Relaxed structures from a DFT study of Cu substituting for Al at the Σ5 (310)[001] symmetric tilt grain boundary in CsCl-type RhAl

They can include metastable forms and reference structures, such as a clean host or a free molecule. Learned potentials proposed many of the starting structures, and made any amorphous part.

A periodic cell (Al77CuRh78), relaxed in r2SCAN with the first 24 atoms held:
156
Lattice="8.9356 0 0 0 9.419 0 0 0 25.4271" pbc="T T T"
Rh 0 4.357 0
Rh 2.979 4.357 0
Rh 5.957 4.357 0
Al 1.489 8.92 0
Al 4.468 8.92 0
Al 7.446 8.92 0
Rh 0 1.324 1.293
Rh 2.979 1.324 1.293
Rh 5.957 1.324 1.293
Al 1.489 6.071 1.302
Al 4.468 6.071 1.302
Al 7.446 6.071 1.302
Al 1.489 3.238 1.938
Al 4.468 3.238 1.938
Al 7.446 3.238 1.938
Al 1.489 3.238 23.49
Al 4.468 3.238 23.49
Al 7.446 3.238 23.49
Rh 0 1.324 24.134
Rh 2.979 1.324 24.134
Rh 5.957 1.324 24.134
Al 1.489 6.071 24.125
Al 4.468 6.071 24.125
Al 7.446 6.071 24.125
Rh 0 7.963 2.08
Rh 2.979 7.962 2.079
Rh 5.957 7.963 2.08
Al 1.489 0.448 3.061
Al 4.468 0.448 3.061
Al 7.446 0.448 3.061
Rh 2.978 5.104 3.06
Rh 5.956 5.104 3.063
Rh 8.935 5.104 3.06
Rh 2.978 2.353 4.024
Rh 5.956 2.354 4.027
Rh 8.935 2.353 4.024
Al 1.489 7.059 3.973
Al 4.469 7.059 3.975
Al 7.444 7.059 3.975
Al 1.488 4.204 4.956
Al 4.466 4.204 4.961
Al 7.446 4.204 4.961
Rh 2.978 8.936 4.958
Rh 5.956 8.936 4.961
Rh 8.934 8.936 4.958
Al 1.488 1.419 5.884
Al 4.465 1.419 5.884
Al 7.446 1.419 5.884
Rh 2.978 6.112 5.862
Rh 5.956 6.112 5.871
Rh 8.934 6.112 5.862
Al 1.488 8.003 6.844
Al 4.464 8 6.849
Al 7.447 8.001 6.849
Rh 0.002 3.301 6.859
Rh 2.974 3.301 6.859
Rh 5.956 3.304 6.867
Rh 0 0.485 7.761
Rh 2.974 0.485 7.761
Rh 5.955 0.482 7.766
Al 1.487 5.213 7.769
Al 4.46 5.206 7.786
Al 7.45 5.206 7.786
Rh 0 7.069 8.694
Rh 2.974 7.069 8.694
Rh 5.955 7.065 8.701
Al 1.487 2.369 8.807
Al 4.461 2.357 8.76
Al 7.449 2.357 8.76
Rh 2.976 4.313 9.641
Rh 8.934 4.313 9.641
Rh 5.955 4.303 9.679
Al 1.486 8.961 9.665
Al 4.46 8.974 9.669
Al 7.447 8.974 9.669
Rh 2.993 1.415 10.639
Rh 8.915 1.415 10.64
Rh 5.954 1.46 10.654
Al 1.487 6.115 10.798
Al 4.463 6.166 10.765
Al 7.446 6.166 10.765
Al 4.405 3.357 11.411
Al 7.503 3.357 11.411
Rh 0.001 8.064 11.429
Rh 2.97 8.065 11.429
Rh 5.953 8.087 11.427
Cu 1.486 3.324 11.522
Al 1.488 0.534 12.686
Al 4.46 0.505 12.703
Al 7.452 0.504 12.703
Rh 5.955 5.07 12.71
Rh 3.006 5.148 12.751
Rh 8.905 5.149 12.752
Al 1.489 3.348 13.897
Al 4.467 3.36 14.005
Al 7.447 3.36 14.005
Rh 0.001 8.098 13.993
Rh 2.979 8.098 13.992
Rh 5.958 8.099 13.996
Al 1.489 6.179 14.655
Al 4.469 6.183 14.652
Al 7.445 6.183 14.652
Rh 0.001 1.457 14.774
Rh 2.979 1.457 14.774
Rh 5.958 1.458 14.78
Rh 0.012 4.302 15.751
Rh 2.967 4.302 15.751
Rh 5.957 4.313 15.761
Al 1.49 8.975 15.757
Al 4.466 8.974 15.76
Al 7.449 8.974 15.76
Al 1.489 2.361 16.657
Al 4.465 2.36 16.669
Al 7.45 2.36 16.669
Rh 0.001 7.066 16.727
Rh 2.978 7.066 16.726
Rh 5.957 7.067 16.726
Al 1.489 5.212 17.65
Al 4.462 5.211 17.647
Al 7.452 5.211 17.647
Rh 0.001 0.483 17.661
Rh 2.977 0.483 17.66
Rh 5.957 0.484 17.659
Rh 0.002 3.305 18.56
Rh 2.977 3.305 18.56
Rh 5.957 3.306 18.56
Al 1.489 8 18.581
Al 4.468 8 18.58
Al 7.446 8.001 18.58
Al 1.489 1.42 19.545
Al 4.468 1.421 19.544
Al 7.446 1.421 19.544
Rh -0.001 6.114 19.561
Rh 2.978 6.114 19.561
Rh 5.957 6.114 19.559
Al 1.489 4.206 20.471
Al 4.467 4.206 20.469
Al 7.446 4.206 20.469
Rh 0 8.936 20.466
Rh 2.978 8.936 20.466
Rh 5.957 8.937 20.465
Rh -0.001 2.354 21.399
Rh 2.978 2.354 21.399
Rh 5.957 2.354 21.4
Al 1.489 7.059 21.454
Al 4.468 7.059 21.453
Al 7.445 7.059 21.453
Al 1.489 0.45 22.366
Al 4.468 0.45 22.366
Al 7.446 0.45 22.366
Rh -0.001 5.105 22.366
Rh 2.978 5.105 22.366
Rh 5.957 5.105 22.365
Rh 2.978 7.963 23.346
Rh 5.956 7.963 23.345
Rh 8.934 7.963 23.346

A periodic cell (Al77CuRh78), relaxed in r2SCAN with the first 24 atoms held:
156
Lattice="8.9356 0 0 0 9.419 0 0 0 25.4271" pbc="T T T"
Rh 0 4.357 0
Rh 2.979 4.357 0
Rh 5.957 4.357 0
Al 1.489 8.92 0
Al 4.468 8.92 0
Al 7.446 8.92 0
Rh 0 1.324 1.293
Rh 2.979 1.324 1.293
Rh 5.957 1.324 1.293
Al 1.489 6.071 1.302
Al 4.468 6.071 1.302
Al 7.446 6.071 1.302
Al 1.489 3.238 1.938
Al 4.468 3.238 1.938
Al 7.446 3.238 1.938
Al 1.489 3.238 23.49
Al 4.468 3.238 23.49
Al 7.446 3.238 23.49
Rh 0 1.324 24.134
Rh 2.979 1.324 24.134
Rh 5.957 1.324 24.134
Al 1.489 6.071 24.125
Al 4.468 6.071 24.125
Al 7.446 6.071 24.125
Rh 0 7.962 2.078
Rh 2.978 7.962 2.078
Rh 5.957 7.962 2.078
Al 1.489 0.447 3.058
Al 4.468 0.447 3.059
Al 7.446 0.447 3.059
Rh 2.978 5.103 3.059
Rh 5.957 5.104 3.06
Rh 8.935 5.103 3.059
Rh -0.001 2.353 4.024
Rh 2.978 2.353 4.024
Rh 5.957 2.353 4.025
Al 1.489 7.059 3.971
Al 4.468 7.059 3.971
Al 7.446 7.059 3.971
Al 1.489 4.205 4.952
Al 4.467 4.205 4.954
Al 7.446 4.205 4.954
Rh 2.978 8.935 4.955
Rh 5.956 8.935 4.956
Rh 8.934 8.935 4.955
Al 1.488 1.416 5.878
Al 4.467 1.417 5.879
Al 7.445 1.417 5.879
Rh 2.978 6.111 5.861
Rh 5.956 6.112 5.864
Rh 8.935 6.112 5.861
Al 1.488 7.999 6.842
Al 4.466 7.997 6.843
Al 7.446 7.997 6.843
Rh 2.977 3.305 6.859
Rh 5.956 3.306 6.862
Rh 8.935 3.305 6.859
Rh 0 0.475 7.754
Rh 2.977 0.475 7.754
Rh 5.956 0.478 7.759
Al 1.488 5.211 7.772
Al 4.463 5.211 7.775
Al 7.449 5.211 7.775
Al 1.488 2.356 8.745
Al 4.469 2.357 8.748
Al 7.442 2.357 8.748
Rh 0.001 7.063 8.696
Rh 2.974 7.064 8.696
Rh 5.956 7.063 8.699
Rh 0.004 4.313 9.669
Rh 2.972 4.313 9.669
Rh 5.956 4.318 9.667
Al 1.488 8.972 9.679
Al 4.467 8.96 9.661
Al 7.444 8.96 9.66
Rh 3.003 1.446 10.597
Rh 8.907 1.445 10.596
Rh 5.955 1.453 10.64
Al 1.488 6.176 10.792
Al 4.454 6.19 10.786
Al 7.457 6.19 10.787
Al 1.487 3.284 11.425
Al 4.464 3.342 11.412
Al 7.446 3.341 11.413
Rh 2.977 8.097 11.441
Rh 5.955 8.103 11.434
Rh 8.933 8.098 11.441
Al 4.416 0.519 12.715
Al 7.5 0.519 12.715
Cu 1.488 0.724 12.714
Rh 0.003 5.044 12.716
Rh 2.975 5.044 12.716
Rh 5.956 5.072 12.716
Al 1.491 3.283 14.005
Al 4.468 3.341 14.017
Al 7.45 3.341 14.017
Rh 0.003 8.095 13.985
Rh 2.982 8.095 13.986
Rh 5.96 8.101 13.993
Al 1.491 6.175 14.639
Al 4.458 6.19 14.644
Al 7.46 6.19 14.644
Rh 3.008 1.444 14.832
Rh 8.911 1.444 14.833
Rh 5.96 1.451 14.789
Al 1.492 8.969 15.748
Rh 0.007 4.311 15.76
Rh 2.975 4.311 15.76
Rh 5.959 4.316 15.762
Al 4.471 8.958 15.767
Al 7.448 8.958 15.767
Al 1.491 2.355 16.684
Al 4.472 2.356 16.681
Al 7.445 2.356 16.681
Rh 0.005 7.063 16.733
Rh 2.978 7.063 16.733
Rh 5.959 7.063 16.73
Rh 0.002 0.475 17.674
Rh 2.979 0.475 17.674
Rh 5.959 0.478 17.669
Al 1.491 5.21 17.657
Al 4.466 5.211 17.654
Al 7.451 5.211 17.654
Rh 0.002 3.304 18.569
Rh 2.98 3.304 18.569
Rh 5.958 3.305 18.566
Al 1.49 7.998 18.585
Al 4.469 7.996 18.585
Al 7.448 7.996 18.585
Al 4.469 1.417 19.549
Al 7.447 1.417 19.549
Al 1.49 1.416 19.55
Rh 0.001 6.111 19.568
Rh 2.979 6.111 19.568
Rh 5.958 6.111 19.564
Al 1.49 4.204 20.476
Al 4.469 4.204 20.474
Al 7.447 4.204 20.474
Rh 0 8.934 20.473
Rh 2.98 8.934 20.473
Rh 5.958 8.934 20.471
Rh 0 2.352 21.404
Rh 2.979 2.352 21.404
Rh 5.957 2.353 21.402
Al 1.49 7.058 21.457
Al 4.468 7.058 21.456
Al 7.447 7.058 21.456
Al 1.49 0.448 22.369
Al 4.468 0.448 22.368
Al 7.446 0.448 22.368
Rh 0 5.103 22.369
Rh 2.979 5.103 22.369
Rh 5.957 5.104 22.368
Rh -0.001 7.962 23.349
Rh 2.978 7.962 23.349
Rh 5.957 7.962 23.349

A periodic cell (Al77CuRh78), relaxed in r2SCAN with the first 24 atoms held:
156
Lattice="8.9356 0 0 0 9.419 0 0 0 25.4271" pbc="T T T"
Rh 0 4.357 0
Rh 2.979 4.357 0
Rh 5.957 4.357 0
Al 1.489 8.92 0
Al 4.468 8.92 0
Al 7.446 8.92 0
Rh 0 1.324 1.293
Rh 2.979 1.324 1.293
Rh 5.957 1.324 1.293
Al 1.489 6.071 1.302
Al 4.468 6.071 1.302
Al 7.446 6.071 1.302
Al 1.489 3.238 1.938
Al 4.468 3.238 1.938
Al 7.446 3.238 1.938
Al 1.489 3.238 23.49
Al 4.468 3.238 23.49
Al 7.446 3.238 23.49
Rh 0 1.324 24.134
Rh 2.979 1.324 24.134
Rh 5.957 1.324 24.134
Al 1.489 6.071 24.125
Al 4.468 6.071 24.125
Al 7.446 6.071 24.125
Rh 0 7.965 2.076
Rh 2.979 7.965 2.076
Rh 5.957 7.965 2.078
Al 1.489 0.45 3.061
Al 4.468 0.45 3.062
Al 7.445 0.45 3.062
Rh -0.001 5.107 3.055
Rh 2.978 5.107 3.055
Rh 5.957 5.107 3.058
Rh 2.978 2.357 4.019
Rh 5.957 2.358 4.023
Rh 8.935 2.357 4.019
Al 1.489 7.066 3.97
Al 4.467 7.066 3.971
Al 7.446 7.066 3.971
Al 1.488 4.211 4.951
Al 4.467 4.212 4.951
Al 7.446 4.212 4.951
Rh 2.978 8.942 4.958
Rh 5.956 8.942 4.963
Rh 8.935 8.942 4.958
Al 1.488 1.427 5.877
Al 4.467 1.426 5.88
Al 7.445 1.426 5.88
Rh 0.001 6.12 5.853
Rh 2.976 6.12 5.853
Rh 5.956 6.122 5.857
Rh 2.978 3.314 6.844
Rh 8.935 3.314 6.844
Al 1.488 8.007 6.848
Rh 5.956 3.316 6.857
Al 4.462 8.005 6.854
Al 7.45 8.005 6.854
Rh 2.977 0.498 7.76
Rh 5.956 0.496 7.766
Rh 8.934 0.498 7.759
Al 1.488 5.234 7.779
Al 4.469 5.228 7.762
Al 7.443 5.228 7.763
Al 1.488 2.369 8.746
Rh 2.982 7.079 8.692
Rh 5.955 7.075 8.699
Rh 8.928 7.08 8.692
Al 4.464 2.374 8.751
Al 7.447 2.374 8.751
Rh 2.995 4.307 9.62
Rh 8.917 4.307 9.621
Rh 5.956 4.331 9.663
Al 1.487 8.967 9.653
Al 4.462 8.984 9.666
Al 7.448 8.984 9.666
Rh 0.002 1.477 10.646
Rh 2.971 1.478 10.647
Rh 5.954 1.466 10.647
Cu 1.488 6.128 10.8
Al 4.415 6.183 10.783
Al 7.495 6.183 10.783
Al 1.487 3.434 11.384
Al 4.457 3.371 11.407
Al 7.453 3.371 11.407
Rh 0.005 8.132 11.426
Rh 2.968 8.132 11.425
Rh 5.955 8.081 11.419
Al 1.489 0.508 12.713
Al 4.462 0.483 12.697
Al 7.452 0.484 12.697
Rh 5.957 5.075 12.719
Rh 2.988 5.045 12.78
Rh 8.926 5.046 12.78
Al 1.49 3.32 14.006
Al 4.47 3.334 14.01
Al 7.448 3.334 14.01
Rh 0.003 8.068 13.997
Rh 2.98 8.067 13.997
Rh 5.959 8.071 13.999
Al 1.49 6.161 14.662
Al 4.47 6.161 14.664
Al 7.447 6.161 14.664
Rh 0.001 1.433 14.787
Rh 2.982 1.433 14.786
Rh 5.959 1.437 14.78
Rh 0.002 4.289 15.775
Rh 2.979 4.289 15.775
Rh 5.958 4.292 15.771
Al 1.491 8.95 15.762
Al 4.469 8.951 15.762
Al 7.448 8.951 15.763
Al 1.49 2.339 16.678
Al 4.47 2.339 16.677
Al 7.447 2.339 16.678
Rh 5.959 7.05 16.735
Rh 0.001 7.051 16.736
Rh 2.981 7.051 16.736
Rh 0.001 0.467 17.666
Rh 2.98 0.467 17.666
Rh 5.958 0.467 17.665
Al 1.49 5.199 17.661
Al 4.468 5.199 17.661
Al 7.448 5.199 17.662
Rh 0.001 3.292 18.568
Rh 2.98 3.292 18.568
Rh 5.958 3.292 18.569
Al 1.49 7.988 18.588
Al 4.469 7.988 18.588
Al 7.447 7.988 18.588
Al 4.468 1.409 19.549
Al 7.447 1.409 19.549
Al 1.49 1.409 19.55
Rh 0.001 6.103 19.569
Rh 2.979 6.103 19.569
Rh 5.957 6.103 19.568
Al 1.49 4.196 20.476
Al 4.468 4.196 20.476
Al 7.447 4.196 20.476
Rh 0.001 8.928 20.471
Rh 2.979 8.928 20.471
Rh 5.958 8.928 20.471
Rh 0 2.347 21.402
Rh 2.979 2.347 21.402
Rh 5.957 2.347 21.403
Al 1.49 7.053 21.458
Al 4.468 7.053 21.457
Al 7.446 7.053 21.457
Al 1.489 0.445 22.37
Al 4.468 0.445 22.369
Al 7.446 0.445 22.369
Rh 0 5.1 22.37
Rh 2.979 5.1 22.37
Rh 5.957 5.1 22.369
Rh -0.001 7.961 23.349
Rh 2.978 7.961 23.349
Rh 5.957 7.961 23.349

A periodic cell (Al77CuRh78), relaxed in r2SCAN with the first 24 atoms held:
156
Lattice="8.9356 0 0 0 9.419 0 0 0 25.4271" pbc="T T T"
Rh 0 4.357 0
Rh 2.979 4.357 0
Rh 5.957 4.357 0
Al 1.489 8.92 0
Al 4.468 8.92 0
Al 7.446 8.92 0
Rh 0 1.324 1.293
Rh 2.979 1.324 1.293
Rh 5.957 1.324 1.293
Al 1.489 6.071 1.302
Al 4.468 6.071 1.302
Al 7.446 6.071 1.302
Al 1.489 3.238 1.938
Al 4.468 3.238 1.938
Al 7.446 3.238 1.938
Al 1.489 3.238 23.49
Al 4.468 3.238 23.49
Al 7.446 3.238 23.49
Rh 0 1.324 24.134
Rh 2.979 1.324 24.134
Rh 5.957 1.324 24.134
Al 1.489 6.071 24.125
Al 4.468 6.071 24.125
Al 7.446 6.071 24.125
Rh 2.98 7.964 2.073
Rh 5.957 7.964 2.077
Rh 8.935 7.964 2.073
Al 1.489 0.448 3.06
Al 4.468 0.45 3.062
Al 7.446 0.45 3.062
Rh 2.978 5.104 3.055
Rh 5.957 5.105 3.058
Rh 8.935 5.104 3.055
Rh 0 2.357 4.021
Rh 2.978 2.357 4.021
Rh 5.956 2.356 4.027
Al 1.489 7.064 3.97
Al 4.466 7.062 3.97
Al 7.447 7.062 3.97
Rh 0.001 8.935 4.947
Rh 2.976 8.935 4.947
Al 1.488 4.209 4.953
Al 4.465 4.209 4.956
Al 7.447 4.209 4.956
Rh 5.956 8.938 4.955
Al 1.488 1.421 5.878
Al 4.466 1.421 5.881
Al 7.446 1.421 5.881
Rh 0.002 6.119 5.851
Rh 2.975 6.119 5.851
Rh 5.956 6.117 5.858
Al 4.464 8.002 6.843
Al 7.448 8.001 6.843
Rh 0.001 3.316 6.857
Rh 2.975 3.316 6.857
Rh 5.956 3.314 6.862
Al 1.488 8.016 6.875
Rh 2.998 0.495 7.73
Rh 8.913 0.495 7.729
Rh 5.956 0.483 7.761
Al 1.488 5.218 7.766
Al 4.462 5.223 7.77
Al 7.45 5.223 7.77
Al 4.461 2.354 8.747
Al 7.45 2.354 8.747
Rh 2.987 7.049 8.692
Rh 8.925 7.049 8.693
Rh 5.955 7.068 8.696
Al 1.487 2.311 8.757
Cu 1.487 9.003 9.604
Rh 0.002 4.304 9.657
Rh 2.974 4.304 9.657
Rh 5.955 4.312 9.662
Al 4.434 8.968 9.651
Al 7.476 8.968 9.651
Rh 5.954 1.442 10.629
Rh 2.986 1.454 10.661
Rh 8.922 1.454 10.662
Al 1.487 6.199 10.747
Al 4.457 6.182 10.776
Al 7.454 6.183 10.776
Al 1.487 3.344 11.405
Al 4.46 3.334 11.404
Al 7.45 3.334 11.404
Rh 0.006 8.098 11.428
Rh 2.968 8.097 11.428
Rh 5.955 8.094 11.415
Al 1.49 0.494 12.696
Al 4.466 0.491 12.704
Al 7.448 0.491 12.704
Rh 5.956 5.046 12.71
Rh 0 5.058 12.715
Rh 2.977 5.058 12.715
Al 1.491 3.338 14.011
Al 4.467 3.337 14.011
Al 7.451 3.337 14.011
Rh 2.99 8.074 13.995
Rh 5.959 8.078 13.995
Rh 8.929 8.074 13.996
Al 1.49 6.169 14.65
Al 4.471 6.165 14.651
Al 7.446 6.165 14.651
Rh 0.002 1.441 14.787
Rh 2.982 1.441 14.787
Rh 5.96 1.442 14.784
Rh 0.002 4.301 15.768
Rh 2.979 4.301 15.768
Rh 5.958 4.3 15.767
Al 1.491 8.954 15.758
Al 4.471 8.957 15.764
Al 7.447 8.957 15.764
Al 1.491 2.346 16.677
Al 4.469 2.346 16.677
Al 7.448 2.346 16.677
Rh 0.002 7.056 16.733
Rh 2.98 7.056 16.733
Rh 5.959 7.055 16.731
Rh 0.002 0.472 17.664
Rh 2.979 0.472 17.664
Rh 5.958 0.473 17.665
Al 1.49 5.204 17.66
Al 4.469 5.204 17.66
Al 7.447 5.204 17.66
Rh 0.001 3.297 18.567
Rh 2.98 3.296 18.567
Rh 5.958 3.296 18.568
Al 1.49 7.991 18.585
Al 4.469 7.991 18.585
Al 7.448 7.991 18.585
Al 1.49 1.412 19.549
Al 4.468 1.412 19.549
Al 7.447 1.412 19.549
Rh 0 6.106 19.567
Rh 2.979 6.106 19.567
Rh 5.957 6.107 19.566
Al 1.49 4.199 20.476
Al 4.468 4.199 20.475
Al 7.447 4.199 20.475
Rh 0.001 8.931 20.469
Rh 2.979 8.931 20.469
Rh 5.958 8.931 20.469
Rh 0 2.349 21.403
Rh 2.978 2.349 21.403
Rh 5.957 2.349 21.403
Al 1.49 7.055 21.456
Al 4.468 7.055 21.456
Al 7.447 7.055 21.456
Al 1.49 0.446 22.369
Al 4.468 0.446 22.369
Al 7.446 0.447 22.369
Rh 0 5.102 22.369
Rh 2.979 5.102 22.369
Rh 5.957 5.102 22.368
Rh -0.001 7.961 23.347
Rh 2.978 7.961 23.347
Rh 5.957 7.961 23.348

A slab (Al77CuRh78), relaxed in r2SCAN with the first 24 atoms held:
156
Lattice="8.9356 0 0 0 9.419 0 0 0 38.47" pbc="T T F"
Al 1.491 3.22 15.878
Al 4.47 3.22 15.878
Al 7.448 3.22 15.878
Rh 0.002 1.298 16.538
Rh 2.98 1.298 16.538
Rh 5.959 1.298 16.538
Al 1.491 6.065 16.52
Al 4.47 6.065 16.52
Al 7.448 6.065 16.52
Rh 0.002 4.334 17.822
Rh 2.98 4.334 17.822
Rh 5.959 4.334 17.822
Al 1.491 8.882 17.813
Al 4.47 8.882 17.813
Al 7.448 8.882 17.813
Rh 0.002 1.294 19.109
Rh 2.98 1.294 19.109
Rh 5.959 1.294 19.109
Al 1.491 6.041 19.126
Al 4.47 6.041 19.126
Al 7.448 6.041 19.126
Al 1.491 3.213 19.758
Al 4.47 3.213 19.758
Al 7.448 3.213 19.758
Cu 7.448 3.222 6.396
Al 1.384 3.195 6.506
Al 4.574 3.195 6.506
Rh 2.979 1.41 7.319
Rh 5.966 1.341 7.368
Rh 8.928 1.341 7.367
Al 1.492 8.92 8.127
Al 4.467 8.92 8.127
Rh 2.979 4.236 8.165
Rh 5.969 4.254 8.241
Rh 8.927 4.254 8.241
Al 7.448 8.888 8.164
Al 1.485 2.382 9.108
Al 4.474 2.382 9.108
Al 7.448 2.391 9.077
Rh 0.006 7.109 9.139
Rh 2.979 7.124 9.127
Rh 5.953 7.109 9.139
Al 1.498 5.219 9.966
Al 4.461 5.219 9.965
Al 7.448 5.231 10.009
Rh 0.001 0.484 10.104
Rh 2.98 0.494 10.087
Rh 5.958 0.484 10.105
Al 1.493 7.987 10.947
Al 4.466 7.987 10.947
Rh 0.001 3.309 11.017
Rh 2.981 3.312 11.003
Rh 5.96 3.309 11.017
Al 7.447 7.985 10.953
Al 1.49 1.417 11.941
Al 4.469 1.417 11.941
Al 7.447 1.418 11.941
Rh 0.004 6.101 11.979
Rh 2.98 6.098 11.969
Rh 5.956 6.101 11.979
Al 1.491 4.205 12.868
Al 4.469 4.205 12.868
Al 7.448 4.205 12.873
Rh 0.002 8.925 12.866
Rh 2.98 8.925 12.863
Rh 5.957 8.925 12.866
Rh 0.002 2.347 13.822
Rh 2.98 2.346 13.82
Rh 5.958 2.346 13.822
Al 1.494 7.049 13.834
Al 4.466 7.049 13.833
Al 7.448 7.049 13.834
Al 1.49 0.438 14.751
Al 4.47 0.438 14.751
Al 7.448 0.438 14.751
Rh 0.002 5.092 14.782
Rh 2.98 5.091 14.78
Rh 5.958 5.092 14.782
Rh 0.003 7.952 15.736
Rh 2.981 7.952 15.739
Rh 5.959 7.952 15.736
Rh 0.001 7.936 19.903
Rh 2.979 7.935 19.903
Rh 5.958 7.936 19.904
Al 1.49 0.423 20.875
Al 4.469 0.423 20.875
Al 7.447 0.423 20.875
Rh 0.001 5.081 20.887
Rh 2.979 5.081 20.887
Rh 5.958 5.081 20.887
Rh 0 2.326 21.838
Rh 2.979 2.325 21.838
Rh 5.957 2.326 21.838
Al 1.49 7.031 21.795
Al 4.468 7.031 21.795
Al 7.447 7.031 21.796
Al 1.49 4.178 22.773
Al 4.468 4.178 22.773
Al 7.447 4.178 22.773
Rh 0 8.913 22.782
Rh 2.979 8.913 22.782
Rh 5.957 8.913 22.782
Al 1.489 1.395 23.691
Al 4.468 1.395 23.691
Al 7.446 1.395 23.691
Rh 0.001 6.09 23.699
Rh 2.979 6.09 23.699
Rh 5.957 6.09 23.699
Rh 0 3.267 24.663
Rh 2.979 3.267 24.663
Rh 5.957 3.267 24.663
Al 1.489 7.982 24.65
Al 4.468 7.982 24.65
Al 7.446 7.982 24.651
Rh -0.001 0.465 25.597
Rh 2.978 0.465 25.597
Rh 5.957 0.465 25.597
Al 1.489 5.158 25.599
Al 4.468 5.158 25.599
Al 7.446 5.158 25.599
Rh -0.001 7.056 26.52
Rh 2.978 7.056 26.52
Rh 5.956 7.056 26.52
Al 1.489 2.337 26.578
Al 4.467 2.337 26.578
Al 7.446 2.337 26.578
Rh -0.001 4.211 27.453
Rh 2.978 4.211 27.453
Rh 5.956 4.211 27.453
Al 1.488 8.976 27.483
Al 4.467 8.976 27.483
Al 7.446 8.976 27.483
Al 1.488 6.111 28.413
Al 4.466 6.111 28.413
Al 7.445 6.111 28.413
Rh 0 1.456 28.514
Rh 2.978 1.456 28.514
Rh 5.957 1.456 28.514
Rh 2.978 8.027 29.276
Rh 5.956 8.027 29.276
Rh 8.935 8.026 29.276
Al 1.488 3.336 29.485
Al 4.467 3.336 29.485
Al 7.445 3.336 29.486
Rh 2.977 5.23 30.195
Rh 5.955 5.23 30.195
Rh 8.934 5.23 30.195
Al 1.488 0.42 30.345
Al 4.467 0.42 30.345
Al 7.445 0.42 30.345
Al 1.488 6.97 31.219
Al 4.466 6.97 31.219
Al 7.445 6.97 31.219
Rh 2.977 8.775 31.984
Rh 5.956 8.775 31.983
Rh 8.934 8.775 31.984
